Relaxed point defects in Ta2FeAl3 (R-3m)

Each is one defect in a periodic cell, named by the atoms that it adds and removes. Nearby atoms may have rearranged, and its site needn't be the most stable one. Unless it was free, the lattice is the bulk crystal's, which may come from another functional.

One Ta vacancy (Al24Fe8Ta15, net moment 19.4 μB), relaxed in r2SCAN:
47
Lattice="-5.0585 2.9205 8.0757 -5.0585 -2.9205 -8.0757 0 -5.841 8.0757" pbc="T T T"
Fe -5.059 -5.719 -4.059
Fe -7.507 -1.53 -4.047
Fe -2.612 -1.53 -4.047
Al -5.059 -2.97 -3.518
Al -6.334 -0.735 -2.011
Al -3.784 -0.735 -2.011
Ta -5.059 -2.95 -0.448
Fe -7.581 -4.382 0.01
Fe -2.537 -4.382 0.01
Fe -5.059 -0.039 -0.005
Ta -5.059 -5.888 0.54
Ta -7.544 -1.49 0.497
Ta -2.574 -1.49 0.497
Al -6.324 -3.68 2.04
Al -3.794 -3.68 2.04
Al -8.87 -3.511 2.006
Al -1.248 -3.511 2.006
Al -5.059 -1.482 2.031
Al -8.856 0.572 1.975
Al -1.263 0.572 1.975
Al -6.324 0.724 2.024
Al -3.795 0.724 2.024
Ta -5.059 -5.89 3.519
Ta -7.546 -1.475 3.548
Ta -2.572 -1.475 3.548
Fe -5.059 -2.944 4.05
Ta -7.601 -4.402 4.562
Ta -2.517 -4.402 4.562
Ta -5.059 -0.013 4.557
Al -6.329 2.168 6.007
Al -3.789 2.168 6.007
Al -5.059 -4.402 6.063
Al -8.839 -2.241 6.091
Al -6.323 -2.21 6.072
Al -3.796 -2.21 6.072
Al -1.28 -2.241 6.091
Al -7.57 -0.022 6.07
Al -2.548 -0.022 6.07
Ta -5.059 0.002 7.527
Ta -7.59 -4.414 7.555
Ta -2.528 -4.414 7.555
Fe -5.059 2.773 8.09
Ta -5.059 -2.912 8.608
Al -7.579 -2.941 10.103
Al -2.539 -2.941 10.103
Ta -5.059 -2.904 11.579
Al -5.059 -1.487 14.13

One Fe vacancy (Al24Fe7Ta16, net moment 17.4 μB), relaxed in r2SCAN:
47
Lattice="-5.0585 2.9205 8.0757 -5.0585 -2.9205 -8.0757 0 -5.841 8.0757" pbc="T T T"
Fe -2.529 -1.46 -4.038
Ta -5.058 -2.921 -3.566
Al -5.058 -7.299 -1.9
Al -8.851 -0.731 -1.9
Al -1.266 -0.731 -1.9
Ta -5.058 -2.921 -0.515
Fe -2.529 -4.381 0
Fe -5.058 0 0
Ta -5.058 -5.762 0.523
Ta -7.519 -1.5 0.523
Ta -2.598 -1.5 0.523
Al -7.586 -5.844 2.026
Al -2.531 -5.844 2.026
Al -6.327 -3.653 2.032
Al -3.79 -3.653 2.032
Al -8.854 -3.648 2.026
Al -1.263 -3.648 2.026
Al -5.058 -1.456 2.032
Al -6.326 0.73 2.026
Al -3.79 0.73 2.026
Ta -5.058 -5.865 3.495
Ta -7.609 -1.448 3.495
Ta -2.508 -1.448 3.495
Fe -5.058 -2.921 4.038
Fe 0 -2.921 4.038
Fe -2.529 1.46 4.038
Ta -7.609 -4.393 4.581
Ta -2.508 -4.393 4.581
Ta -5.058 0.024 4.581
Al -6.326 -6.571 6.049
Al -3.79 -6.571 6.049
Al -5.058 -4.385 6.044
Al -8.854 -2.193 6.049
Al -6.327 -2.188 6.044
Al -3.79 -2.188 6.044
Al -1.263 -2.193 6.049
Al -7.586 0.003 6.049
Al -2.531 0.003 6.049
Ta -7.519 -4.341 7.553
Ta -2.598 -4.341 7.553
Ta -5.058 -0.079 7.553
Fe -2.529 -1.46 8.076
Ta -5.058 -2.921 8.59
Al -8.851 -5.11 9.976
Al -1.266 -5.11 9.976
Al -5.058 1.458 9.976
Ta -5.058 -2.921 11.642

One Al vacancy (Al23Fe8Ta16, net moment 20.4 μB), relaxed in r2SCAN:
47
Lattice="-5.0585 2.9205 8.0757 -5.0585 -2.9205 -8.0757 0 -5.841 8.0757" pbc="T T T"
Ta -5.097 -2.92 -3.541
Al -3.778 -4.949 -2.041
Al -3.778 -0.892 -1.997
Ta -5.097 -2.921 -0.497
Fe -2.529 -4.289 -0.023
Fe -5.043 -0.008 -0.008
Fe -0.015 -0.008 -0.008
Ta -5.053 -5.831 0.514
Ta -7.588 -1.456 0.516
Ta -2.529 -1.47 0.555
Al -2.529 -5.841 2.019
Al -3.797 -3.651 2.034
Al -1.262 -3.651 2.034
Al -8.85 -3.65 2.025
Al -6.325 -3.65 2.025
Al -5.058 -1.46 2.019
Al 0 -1.46 2.019
Ta -5.053 -5.851 3.524
Ta -7.588 -1.451 3.482
Ta -2.529 -1.464 3.522
Fe -7.588 -7.292 4.033
Fe -10.102 -2.912 4.045
Fe -5.074 -2.912 4.045
Fe -7.588 1.369 4.06
Ta -5.019 0 4.534
Ta -7.588 -4.354 4.567
Ta -2.529 -4.409 4.567
Al -6.338 -2.029 6.035
Al -8.854 -6.562 6.055
Al -6.321 -6.562 6.055
Al -5.058 -4.381 6.057
Al 0 -4.381 6.057
Al -3.795 -2.199 6.059
Al -1.263 -2.199 6.059
Al -2.529 0 6.057
Al -6.338 2.029 6.078
Ta -7.588 -4.353 7.547
Ta -2.529 -4.407 7.547
Ta -5.019 0 7.579
Fe -2.529 -1.469 8.08
Ta -5.064 -2.911 8.59
Al -8.855 -5.11 10.08
Al -6.32 -5.11 10.08
Al -3.792 -5.112 10.089
Al -1.267 -5.112 10.089
Al -2.529 -2.921 10.095
Ta -5.064 -2.93 11.6
